Relaxed surfaces of SiMn3Co4 (Im-3m)

Miller indices refer to the conventional cell with roughly a = 5.6 Å. A slab's termination, or an adsorbate's site, needn't be the most stable one. Unless it was free, the lattice is the bulk crystal's, which may come from another functional.

A (110) slab (12 Co, 9 Mn and 3 Si atoms, net moment 43.9 μB), relaxed in r2SCAN with the first 12 atoms held:
24
Lattice="4.8816 0 0 -1.6272 4.6025 0 0 0 24.2446" pbc="T T F"
Co 2.441 0 5.852
Co -0.814 2.301 5.852
Mn 1.627 2.301 5.857
Si 0 0 6.021
Co 0.819 1.158 7.892
Mn 3.252 1.152 7.857
Co 2.436 3.445 7.892
Mn 0.002 3.45 7.857
Mn 0 0 9.876
Co 2.441 0 9.876
Co -0.814 2.301 9.876
Si 1.627 2.301 9.876
Co 0.813 1.15 11.866
Mn 3.25 1.154 11.861
Mn 0.004 3.449 11.861
Co 2.441 3.453 11.866
Si 0 0 13.834
Co 2.441 0 13.848
Co -0.814 2.301 13.848
Mn 1.627 2.301 13.885
Co 0.786 1.111 15.848
Mn 3.236 1.163 15.849
Mn 0.018 3.439 15.849
Co 2.469 3.491 15.848

A (110) slab with O added as an adsorbate (36 Co, 27 Mn, 1 O and 9 Si atoms, net moment 131.1 μB), relaxed in r2SCAN with the first 36 atoms held:
73
Lattice="-6.5089 4.6025 0 -1.6272 -9.2049 0 0 0 24.2446" pbc="T T F"
Co -2.441 -6.904 5.852
Co -5.695 -4.602 5.852
Co -0.814 -4.602 5.852
Mn -6.509 -2.301 5.857
Co -4.068 -2.301 5.852
Mn -1.627 -2.301 5.857
Co -2.441 0 5.852
Co -5.695 2.301 5.852
Mn -3.254 2.301 5.857
Si -3.254 -4.602 6.021
Si -4.882 0 6.021
Si 0 0 6.021
Co -4.073 -5.76 7.892
Mn -1.625 -5.755 7.857
Mn -4.884 -3.45 7.857
Co -7.317 -3.445 7.892
Co -2.436 -3.445 7.892
Co -5.7 -1.158 7.892
Mn -3.252 -1.152 7.857
Co -0.819 -1.158 7.892
Mn -6.511 1.152 7.857
Co -4.063 1.158 7.892
Mn -1.629 1.152 7.857
Mn -4.879 3.45 7.857
Co -2.441 -6.904 9.876
Co -5.695 -4.602 9.876
Mn -3.254 -4.602 9.876
Co -0.814 -4.602 9.876
Si -6.509 -2.301 9.876
Co -4.068 -2.301 9.876
Si -1.627 -2.301 9.876
Mn -4.882 0 9.876
Co -2.441 0 9.876
Mn 0 0 9.876
Co -5.695 2.301 9.876
Si -3.254 2.301 9.876
Mn -6.504 -5.752 11.863
Co -4.066 -5.752 11.873
Mn -1.622 -5.755 11.858
Co -7.325 -3.453 11.873
Mn -4.887 -3.453 11.863
Co -2.443 -3.455 11.865
Co -5.696 -1.152 11.869
Mn -3.253 -1.157 11.858
Co -0.812 -1.148 11.865
Mn -6.51 1.157 11.858
Co -4.067 1.152 11.869
Mn -1.632 1.152 11.858
Co -2.441 -6.904 13.847
Si -3.249 -4.603 13.848
Co -7.318 0.003 13.845
Si -4.882 0 13.833
Co -2.445 -0.003 13.845
Si -0.005 0.001 13.848
Co -5.695 -4.602 13.872
Mn -6.505 -2.302 13.886
Co -4.067 -2.309 13.851
Mn -1.627 -2.301 13.876
Co -5.696 2.309 13.851
Mn -3.259 2.302 13.886
Mn -1.611 -5.725 15.826
Co -2.452 -3.462 15.848
Mn -3.25 -1.158 15.848
Co -5.662 -1.114 15.833
Co -0.803 -1.14 15.848
Co -4.102 1.114 15.833
Mn -1.644 1.123 15.826
Mn -6.513 1.158 15.848
Co -4.004 -5.773 15.89
Mn -6.5 -5.742 15.86
Mn -4.891 -3.463 15.86
Co -7.387 -3.432 15.89
O -2.441 -6.904 16.975

A (110) slab with O added as an adsorbate (36 Co, 27 Mn, 1 O and 9 Si atoms, net moment 130.5 μB), relaxed in r2SCAN with the first 36 atoms held:
73
Lattice="-6.5089 4.6025 0 -1.6272 -9.2049 0 0 0 24.2446" pbc="T T F"
Co -2.441 -6.904 5.852
Co -5.695 -4.602 5.852
Co -0.814 -4.602 5.852
Mn -6.509 -2.301 5.857
Co -4.068 -2.301 5.852
Mn -1.627 -2.301 5.857
Co -2.441 0 5.852
Co -5.695 2.301 5.852
Mn -3.254 2.301 5.857
Si -3.254 -4.602 6.021
Si -4.882 0 6.021
Si 0 0 6.021
Co -4.073 -5.76 7.892
Mn -1.625 -5.755 7.857
Mn -4.884 -3.45 7.857
Co -7.317 -3.445 7.892
Co -2.436 -3.445 7.892
Co -5.7 -1.158 7.892
Mn -3.252 -1.152 7.857
Co -0.819 -1.158 7.892
Mn -6.511 1.152 7.857
Co -4.063 1.158 7.892
Mn -1.629 1.152 7.857
Mn -4.879 3.45 7.857
Co -2.441 -6.904 9.876
Co -5.695 -4.602 9.876
Mn -3.254 -4.602 9.876
Co -0.814 -4.602 9.876
Si -6.509 -2.301 9.876
Co -4.068 -2.301 9.876
Si -1.627 -2.301 9.876
Mn -4.882 0 9.876
Co -2.441 0 9.876
Mn 0 0 9.876
Co -5.695 2.301 9.876
Si -3.254 2.301 9.876
Co -4.065 -5.751 11.866
Mn -1.623 -5.758 11.862
Co -7.32 -3.454 11.869
Co -2.439 -3.455 11.873
Mn -4.882 -3.447 11.862
Mn -3.251 -1.157 11.863
Co -0.813 -1.152 11.868
Co -5.692 -1.15 11.873
Co -4.067 1.147 11.866
Mn -6.51 1.153 11.861
Mn -1.63 1.152 11.86
Mn -4.876 3.448 11.861
Si -8.132 -4.603 13.835
Co -5.69 -4.605 13.845
Si -3.255 -4.608 13.844
Si -4.877 0.002 13.843
Co -2.442 -0.001 13.846
Co -2.433 -6.908 13.854
Mn -6.504 -2.308 13.884
Co -4.064 -2.303 13.868
Mn -1.624 -2.296 13.881
Co -7.32 0 13.854
Co -5.691 2.293 13.857
Mn -3.253 2.297 13.879
Mn -1.636 -5.763 15.85
Co -4.072 -5.73 15.83
Co -7.333 -3.497 15.841
Co -0.797 -1.094 15.82
Mn -6.505 1.167 15.849
Mn -3.258 -8.046 15.853
Mn -6.495 -5.759 15.855
Mn -4.884 -3.452 15.859
Co -2.431 -3.501 15.851
Mn -3.244 -1.157 15.859
Co -5.703 -1.114 15.864
Co -4.07 1.123 15.851
O -1.085 -4.402 16.99

A (110) slab with O added as an adsorbate (36 Co, 27 Mn, 1 O and 9 Si atoms, net moment 131.8 μB), relaxed in r2SCAN with the first 36 atoms held:
73
Lattice="-6.5089 4.6025 0 -1.6272 -9.2049 0 0 0 24.2446" pbc="T T F"
Co -2.441 -6.904 5.852
Co -5.695 -4.602 5.852
Co -0.814 -4.602 5.852
Mn -6.509 -2.301 5.857
Co -4.068 -2.301 5.852
Mn -1.627 -2.301 5.857
Co -2.441 0 5.852
Co -5.695 2.301 5.852
Mn -3.254 2.301 5.857
Si -3.254 -4.602 6.021
Si -4.882 0 6.021
Si 0 0 6.021
Co -4.073 -5.76 7.892
Mn -1.625 -5.755 7.857
Mn -4.884 -3.45 7.857
Co -7.317 -3.445 7.892
Co -2.436 -3.445 7.892
Co -5.7 -1.158 7.892
Mn -3.252 -1.152 7.857
Co -0.819 -1.158 7.892
Mn -6.511 1.152 7.857
Co -4.063 1.158 7.892
Mn -1.629 1.152 7.857
Mn -4.879 3.45 7.857
Co -2.441 -6.904 9.876
Co -5.695 -4.602 9.876
Mn -3.254 -4.602 9.876
Co -0.814 -4.602 9.876
Si -6.509 -2.301 9.876
Co -4.068 -2.301 9.876
Si -1.627 -2.301 9.876
Mn -4.882 0 9.876
Co -2.441 0 9.876
Mn 0 0 9.876
Co -5.695 2.301 9.876
Si -3.254 2.301 9.876
Mn -1.62 -5.754 11.866
Co -4.066 -5.749 11.868
Co -7.325 -3.455 11.868
Co -2.444 -3.455 11.864
Mn -4.888 -3.447 11.862
Mn -3.255 -1.15 11.86
Co -5.693 -1.149 11.872
Co -0.812 -1.147 11.864
Co -4.069 1.148 11.872
Mn -6.509 1.151 11.86
Mn -1.634 1.155 11.862
Mn -4.879 3.445 11.866
Co -2.442 -6.905 13.849
Si -8.134 -4.599 13.839
Co -5.694 -4.601 13.849
Si -3.257 -4.605 13.839
Mn -1.63 -2.299 13.837
Mn -6.508 -2.302 13.885
Co -4.07 -2.301 13.855
Co -7.313 0.009 13.868
Si -4.881 -0.001 13.859
Co -2.442 0.002 13.855
Co -5.701 2.29 13.868
Mn -3.253 2.3 13.885
Mn -6.495 -5.754 15.842
Mn -1.622 -5.766 15.842
Co -4.048 -5.724 15.845
Co -7.343 -3.48 15.845
Mn -3.251 -8.054 15.855
Mn -4.881 -3.455 15.855
Co -2.439 -3.476 15.867
Co -5.681 -1.156 15.879
Mn -3.283 -1.13 15.854
Co -0.79 -1.144 15.867
Mn -6.461 1.117 15.889
Co -4.059 1.139 15.879
O -1.229 -2.583 16.951

A (110) slab (36 Co, 27 Mn and 9 Si atoms, net moment 131.4 μB), relaxed in r2SCAN with the first 36 atoms held:
72
Lattice="-6.5089 4.6025 0 -1.6272 -9.2049 0 0 0 24.2446" pbc="T T F"
Co -2.441 -6.904 5.852
Co -5.695 -4.602 5.852
Co -0.814 -4.602 5.852
Mn -6.509 -2.301 5.857
Co -4.068 -2.301 5.852
Mn -1.627 -2.301 5.857
Co -2.441 0 5.852
Co -5.695 2.301 5.852
Mn -3.254 2.301 5.857
Si -3.254 -4.602 6.021
Si -4.882 0 6.021
Si 0 0 6.021
Co -4.073 -5.76 7.892
Mn -1.625 -5.755 7.857
Mn -4.884 -3.45 7.857
Co -7.317 -3.445 7.892
Co -2.436 -3.445 7.892
Co -5.7 -1.158 7.892
Mn -3.252 -1.152 7.857
Co -0.819 -1.158 7.892
Mn -6.511 1.152 7.857
Co -4.063 1.158 7.892
Mn -1.629 1.152 7.857
Mn -4.879 3.45 7.857
Co -2.441 -6.904 9.876
Co -5.695 -4.602 9.876
Mn -3.254 -4.602 9.876
Co -0.814 -4.602 9.876
Si -6.509 -2.301 9.876
Co -4.068 -2.301 9.876
Si -1.627 -2.301 9.876
Mn -4.882 0 9.876
Co -2.441 0 9.876
Mn 0 0 9.876
Co -5.695 2.301 9.876
Si -3.254 2.301 9.876
Co -4.067 -5.753 11.866
Mn -1.623 -5.757 11.86
Co -7.322 -3.453 11.866
Co -2.44 -3.453 11.866
Mn -4.885 -3.449 11.86
Co -5.694 -1.15 11.866
Mn -3.25 -1.155 11.86
Co -0.813 -1.15 11.866
Co -4.068 1.149 11.866
Mn -6.512 1.154 11.86
Mn -1.63 1.154 11.86
Mn -4.877 3.448 11.86
Co -2.44 -6.905 13.848
Co -5.694 -4.604 13.844
Si -3.253 -4.603 13.837
Co -4.067 -2.302 13.848
Co -7.321 -0.001 13.845
Si -4.88 -0.001 13.837
Co -2.44 -0.001 13.844
Co -5.694 2.3 13.848
Si -6.508 4.601 13.836
Mn -6.507 -2.302 13.884
Mn -1.626 -2.302 13.885
Mn -3.253 2.3 13.884
Mn -1.611 -5.767 15.848
Co -4.053 -5.709 15.843
Co -7.335 -3.5 15.842
Co -2.453 -3.499 15.844
Mn -4.896 -3.442 15.849
Mn -3.237 -1.163 15.85
Co -5.68 -1.106 15.845
Co -0.798 -1.105 15.843
Co -4.08 1.104 15.844
Mn -6.523 1.162 15.848
Mn -1.641 1.161 15.848
Mn -4.864 3.439 15.849
